Relaxed structures: F-43m BP(110) on Im-3 CoSb3(110)

4 cells of BP(110) on 1 of CoSb3(110), with [1-1-1] along [1-1-1]; the film is strained by −0.4% and −0.4% in the plane and +0.2% along its normal. The learned potential PET-MAD placed the film on the substrate, for up to three pairs of terminations. DFT then relaxed up to 6 Å on each side of the interface, with the rest of the substrate held and the rest of the film rigid, and the same atoms of each slab alone.

The interface (56 B, 16 Co, 56 P and 48 Sb atoms), relaxed in r2SCAN+rVV10:
176
Lattice="7.811 0 0 -2.6037 7.3643 0 0 0 60.48" pbc="T T F"
Co 3.855 0.066 6.679
Sb 2.55 1.949 7.401
Sb 4.385 4.216 7.457
Sb 0.074 5.483 7.462
Sb 5.278 0.052 8.583
Sb 6.793 2.501 8.575
Sb -1.632 6.685 9.478
Co 1.281 1.845 9.568
Sb 1.728 4.322 9.622
Co 3.938 5.501 9.585
Sb 3.483 1.268 10.641
Sb 5.135 3.628 10.698
Sb 0.049 5.488 11.661
Sb 0.03 1.807 11.75
Sb 3.524 6.73 11.77
Co 3.905 0 12.784
Co -1.302 3.682 12.784
Sb 1.694 0.64 13.798
Sb 5.169 5.554 13.798
Sb 5.169 1.868 13.898
Sb 0.039 3.74 14.912
Sb 1.694 6.081 14.912
Sb 3.513 3.039 15.926
Sb 6.902 0.643 16.02
Co 1.302 1.841 15.973
Co 3.905 5.523 15.973
Sb -1.694 4.965 17.034
Sb -0.039 7.306 17.034
Sb 5.246 1.814 18.048
Sb 0.91 3.042 18.148
Sb 2.642 5.493 18.148
Co 3.905 0 19.162
Co -1.302 3.682 19.162
Sb 2.565 1.872 20.176
Sb 4.298 4.322 20.176
Sb -0.039 5.551 20.276
Sb 5.246 0.058 21.29
Sb 6.902 2.399 21.29
Sb -1.694 6.721 22.304
Co 1.302 1.841 22.351
Sb 1.694 4.325 22.398
Co 3.905 5.523 22.351
Sb 3.513 1.283 23.412
Sb 5.169 3.624 23.412
Sb 0.039 5.496 24.426
Sb 0.039 1.811 24.526
Sb 3.513 6.724 24.526
Co 3.905 0 25.54
Co -1.302 3.682 25.54
Sb 1.699 0.622 26.583
Sb 5.077 1.937 26.618
Sb 5.163 5.56 26.551
Sb 0.088 3.748 27.614
Sb 1.712 6.063 27.688
Sb 6.896 0.69 28.637
Sb 3.378 3.148 28.644
Co 1.264 1.839 28.759
Co 3.951 5.553 28.752
Sb -1.633 4.851 29.685
Sb -0.149 7.336 29.944
Sb 4.938 1.519 30.64
Sb 0.966 2.784 31.046
Sb 3.455 6.201 31.164
Co -1.237 3.562 31.651
P -0.973 6.991 32.676
B 2.405 3.436 32.817
P 4.406 3.503 32.841
B -0.316 5.125 32.752
B 4.884 7.125 32.816
P 1.692 5.233 32.862
P 6.939 1.647 32.971
B 5.02 1.694 32.976
B 2.32 0.611 34.343
P 4.271 0.626 34.405
P 1.74 2.482 34.415
B -0.202 2.514 34.54
P -0.891 4.337 34.456
B 4.958 4.378 34.492
B 2.344 6.172 34.455
P 4.295 6.207 34.457
B 4.947 1.576 36.028
B 2.368 3.407 36.041
P -0.907 7.097 36.013
P 6.913 1.577 36.083
P 4.31 3.428 36.06
P 1.699 5.249 36.051
B -0.249 5.265 36.056
B 4.954 7.109 36.057
B 2.349 0.655 37.634
P 4.303 0.657 37.641
P 1.701 2.495 37.647
B -0.255 2.501 37.671
P -0.903 4.342 37.656
B 4.958 4.335 37.664
B 2.354 6.176 37.651
P 4.307 6.177 37.653
B 4.955 1.575 39.255
P 6.909 1.577 39.255
B 2.351 3.416 39.255
P 4.305 3.418 39.255
B -0.253 5.258 39.255
P 1.702 5.259 39.255
P -0.902 7.1 39.255
B 4.955 7.099 39.255
B 2.351 0.655 40.86
P 4.305 0.656 40.86
B -0.253 2.496 40.86
P 1.702 2.497 40.86
P -0.902 4.338 40.86
B 4.955 4.337 40.86
B 2.351 6.178 40.86
P 4.305 6.179 40.86
B 4.955 1.575 42.464
P 6.909 1.577 42.464
B 2.351 3.416 42.464
P 4.305 3.418 42.464
B -0.253 5.258 42.464
P 1.702 5.259 42.464
P -0.902 7.1 42.464
B 4.955 7.099 42.464
B 2.351 0.655 44.068
P 4.305 0.656 44.068
B -0.253 2.496 44.068
P 1.702 2.497 44.068
P -0.902 4.338 44.068
B 4.955 4.337 44.068
B 2.351 6.178 44.068
P 4.305 6.179 44.068
B 4.955 1.575 45.672
P 6.909 1.577 45.672
B 2.351 3.416 45.672
P 4.305 3.418 45.672
B -0.253 5.258 45.672
P 1.702 5.259 45.672
P -0.902 7.1 45.672
B 4.955 7.099 45.672
B 2.351 0.655 47.277
P 4.305 0.656 47.277
B -0.253 2.496 47.277
P 1.702 2.497 47.277
P -0.902 4.338 47.277
B 4.955 4.337 47.277
B 2.351 6.178 47.277
P 4.305 6.179 47.277
B 4.955 1.575 48.881
P 6.909 1.577 48.881
B 2.351 3.416 48.881
P 4.305 3.418 48.881
B -0.253 5.258 48.881
P 1.702 5.259 48.881
P -0.902 7.1 48.881
B 4.955 7.099 48.881
B 2.352 0.655 50.475
P 4.308 0.659 50.49
B -0.251 2.497 50.475
P 1.704 2.5 50.49
P -0.9 4.341 50.49
B 4.956 4.338 50.475
B 2.352 6.179 50.475
P 4.308 6.182 50.49
B 4.954 1.572 52.113
P 6.894 1.554 52.087
B 2.351 3.413 52.113
P 4.29 3.395 52.087
P 1.686 5.236 52.087
B -0.253 5.254 52.113
P -0.917 7.077 52.087
B 4.954 7.095 52.113
B 2.487 0.851 53.364
B -0.117 2.693 53.364
B 5.091 4.534 53.364
B 2.487 6.375 53.364
P 4.333 0.699 53.839
P 1.729 2.54 53.839
P -0.874 4.381 53.839
P 4.333 6.222 53.839

The strained slab of F-43m BP(110) alone (56 B and 56 P atoms), relaxed in r2SCAN+rVV10:
112
Lattice="7.811 0 0 -2.6037 7.3643 0 0 0 34.56" pbc="T T F"
P 6.936 1.651 6.702
P 4.332 3.492 6.702
P 1.729 5.333 6.702
P -0.875 7.174 6.702
B 5.089 1.801 7.182
B 2.485 3.642 7.183
B -0.118 5.483 7.183
B 5.089 7.324 7.182
B 2.341 0.673 8.442
B -0.263 2.514 8.442
B 4.944 4.356 8.442
B 2.341 6.197 8.441
P 4.28 0.655 8.45
P 1.676 2.495 8.45
P -0.927 4.337 8.45
P 4.28 6.178 8.45
P 1.691 5.278 10.05
B 4.946 1.596 10.07
P 6.898 1.595 10.051
B 2.342 3.437 10.069
P 4.294 3.436 10.051
B -0.261 5.278 10.069
P -0.913 7.118 10.05
B 4.946 7.119 10.069
B 2.339 0.67 11.661
P 4.292 0.67 11.665
B -0.265 2.511 11.662
P 1.689 2.511 11.664
P -0.915 4.353 11.664
B 4.943 4.352 11.661
B 2.339 6.193 11.661
P 4.292 6.194 11.664
B 4.943 1.591 13.265
P 6.898 1.593 13.265
B 2.34 3.433 13.265
P 4.294 3.434 13.265
B -0.264 5.274 13.265
P 1.691 5.275 13.265
P -0.913 7.116 13.265
B 4.943 7.115 13.265
B 2.34 0.671 14.869
P 4.294 0.672 14.869
B -0.264 2.512 14.869
P 1.69 2.513 14.869
P -0.913 4.354 14.869
B 4.943 4.353 14.869
B 2.34 6.194 14.869
P 4.294 6.196 14.869
B 4.943 1.591 16.474
P 6.898 1.593 16.474
B 2.34 3.433 16.474
P 4.294 3.434 16.474
B -0.264 5.274 16.474
P 1.691 5.275 16.474
P -0.913 7.116 16.474
B 4.943 7.115 16.474
B 2.34 0.671 18.078
P 4.294 0.672 18.078
B -0.264 2.512 18.078
P 1.69 2.513 18.078
P -0.913 4.354 18.078
B 4.943 4.353 18.078
B 2.34 6.194 18.078
P 4.294 6.196 18.078
B 4.943 1.591 19.682
P 6.898 1.593 19.682
B 2.34 3.433 19.682
P 4.294 3.434 19.682
B -0.264 5.274 19.682
P 1.691 5.275 19.682
P -0.913 7.116 19.682
B 4.943 7.115 19.682
B 2.34 0.671 21.287
P 4.294 0.672 21.286
B -0.264 2.512 21.287
P 1.69 2.513 21.286
P -0.913 4.354 21.286
B 4.943 4.353 21.287
B 2.34 6.194 21.287
P 4.294 6.196 21.286
B 4.943 1.591 22.891
P 6.898 1.593 22.891
B 2.34 3.433 22.891
P 4.294 3.434 22.891
B -0.264 5.274 22.891
P 1.691 5.275 22.891
P -0.913 7.116 22.891
B 4.943 7.115 22.891
B 2.341 0.672 24.485
P 4.296 0.675 24.499
B -0.262 2.513 24.485
P 1.693 2.516 24.499
P -0.911 4.357 24.499
B 4.945 4.354 24.485
B 2.341 6.195 24.485
P 4.296 6.198 24.499
B 4.943 1.588 26.123
P 6.882 1.57 26.097
B 2.339 3.429 26.123
P 4.279 3.411 26.097
B -0.264 5.27 26.123
P 1.675 5.252 26.097
P -0.929 7.093 26.097
B 4.943 7.111 26.123
B 2.476 0.868 27.373
B -0.128 2.709 27.373
B 5.08 4.55 27.373
B 2.476 6.391 27.373
P 4.322 0.715 27.849
P 1.718 2.556 27.849
P -0.885 4.397 27.849
P 4.322 6.239 27.849

The interface (56 B, 16 Co, 56 P and 48 Sb atoms), relaxed in r2SCAN+rVV10:
176
Lattice="7.811 0 0 -2.6037 7.3643 0 0 0 61.44" pbc="T T F"
Co 3.841 5.29 6.865
Sb 1.929 3.842 7.005
Sb 3.52 1.29 7.703
Sb 5.198 3.575 7.797
Sb 0 1.815 8.735
Sb 3.469 6.766 8.735
Sb 0.364 5.242 8.925
Co 1.286 7.354 9.845
Co -1.289 3.678 9.892
Sb 1.655 0.65 10.801
Sb 5.154 5.577 10.82
Sb 5.184 1.85 10.938
Sb 0.037 3.739 12
Sb 1.691 6.09 11.99
Co 1.302 1.841 13.022
Sb 3.513 3.039 12.975
Co 3.905 5.523 13.022
Sb 6.902 0.643 13.069
Sb -1.694 4.965 14.083
Sb -0.039 7.306 14.083
Sb 5.246 1.814 15.097
Sb 0.91 3.042 15.197
Sb 2.642 5.493 15.197
Co 3.905 0 16.211
Co -1.302 3.682 16.211
Sb 2.565 1.872 17.225
Sb 4.298 4.322 17.225
Sb -0.039 5.551 17.325
Sb 5.246 0.058 18.339
Sb 6.902 2.399 18.339
Co 1.302 1.841 19.4
Sb 1.694 4.325 19.447
Co 3.905 5.523 19.4
Sb -1.694 6.721 19.353
Sb 3.513 1.283 20.461
Sb 5.169 3.624 20.461
Sb 0.039 5.496 21.475
Sb 0.039 1.811 21.575
Sb 3.513 6.724 21.575
Co 3.905 0 22.589
Co -1.302 3.682 22.589
Sb 1.694 0.64 23.602
Sb 5.169 5.554 23.602
Sb 5.169 1.868 23.703
Sb 0.039 3.74 24.716
Sb 1.694 6.081 24.716
Sb 3.513 3.039 25.73
Sb 6.902 0.643 25.825
Co 1.302 1.841 25.777
Co 3.905 5.523 25.777
Sb -1.688 4.979 26.806
Sb -0.002 7.32 26.818
Sb 5.24 1.869 27.862
Sb 0.907 2.984 27.997
Sb 2.664 5.414 27.982
Co 3.944 0.013 28.997
Co 6.473 3.755 28.974
Sb -0.221 5.71 29.802
Sb 2.655 1.955 30.029
Sb 4.271 4.342 30.145
Sb 3.196 7.341 30.763
Sb 6.764 2.579 31.262
Co 1.283 2.121 32.067
Sb -1.158 6.93 32.129
P 2.63 6.909 33.345
B 6.191 3.366 33.504
P 5.43 5.153 33.572
B 0.694 7.067 33.613
P 2.826 1.588 33.654
P 0.307 3.324 33.653
B 3.534 5.294 33.764
B 0.931 1.535 33.907
B 6.021 0.526 35.083
P 5.45 2.409 35.082
P 0.157 0.488 35.227
B 3.521 2.459 35.212
B 0.914 4.291 35.22
P 2.841 4.263 35.214
B -1.764 6.034 35.246
P 0.189 6.1 35.211
B 0.854 1.464 36.805
P 2.826 1.492 36.79
P 0.229 3.319 36.789
B 6.092 3.294 36.758
P 5.419 5.127 36.818
B 3.476 5.178 36.823
B 0.849 7.009 36.806
P 2.794 7.005 36.752
P 0.215 0.55 38.403
B 6.072 0.549 38.378
B 3.471 2.393 38.4
P 5.43 2.387 38.377
B 0.865 4.232 38.402
P 2.815 4.234 38.406
B -1.735 6.068 38.406
P 0.215 6.077 38.404
B 0.867 1.47 40.001
P 2.821 1.471 40.001
P 0.218 3.312 40.001
B 6.074 3.311 40.001
B 3.471 5.152 40.001
P 5.425 5.153 40.001
B 0.867 6.993 40.001
P 2.821 6.994 40.001
B 6.074 0.549 41.605
P 0.218 0.55 41.605
B 3.471 2.39 41.605
P 5.425 2.391 41.605
B 0.867 4.231 41.605
P 2.821 4.232 41.605
B -1.737 6.072 41.605
P 0.218 6.074 41.605
B 0.867 1.47 43.209
P 2.821 1.471 43.209
P 0.218 3.312 43.209
B 6.074 3.311 43.209
B 3.471 5.152 43.209
P 5.425 5.153 43.209
B 0.867 6.993 43.209
P 2.821 6.994 43.209
B 6.074 0.549 44.814
P 0.218 0.55 44.813
B 3.471 2.39 44.814
P 5.425 2.391 44.813
B 0.867 4.231 44.814
P 2.821 4.232 44.813
B -1.737 6.072 44.814
P 0.218 6.074 44.813
B 0.867 1.47 46.418
P 2.821 1.471 46.418
P 0.218 3.312 46.418
B 6.074 3.311 46.418
B 3.471 5.152 46.418
P 5.425 5.153 46.418
B 0.867 6.993 46.418
P 2.821 6.994 46.418
B 6.074 0.549 48.022
P 0.218 0.55 48.022
B 3.471 2.39 48.022
P 5.425 2.391 48.022
B 0.867 4.231 48.022
P 2.821 4.232 48.022
B -1.737 6.072 48.022
P 0.218 6.074 48.022
B 0.867 1.47 49.626
P 2.821 1.471 49.626
P 0.218 3.312 49.626
B 6.074 3.311 49.626
B 3.471 5.152 49.626
P 5.425 5.153 49.626
B 0.867 6.993 49.626
P 2.821 6.994 49.626
B 6.076 0.55 51.22
P 0.22 0.553 51.235
B 3.472 2.391 51.22
P 5.427 2.394 51.235
B 0.868 4.232 51.22
P 2.824 4.235 51.235
B -1.735 6.073 51.22
P 0.22 6.076 51.235
P 2.806 1.448 52.833
P 0.202 3.289 52.833
P 5.41 5.13 52.833
P 2.806 6.971 52.833
B 0.867 1.466 52.858
B 6.074 3.307 52.858
B 3.47 5.148 52.858
B 0.867 6.989 52.858
B 6.21 0.746 54.109
B 3.607 2.587 54.109
B 1.003 4.428 54.109
B -1.601 6.269 54.109
P 0.245 0.593 54.584
P 5.453 2.434 54.584
P 2.849 4.276 54.584
P 0.245 6.117 54.584
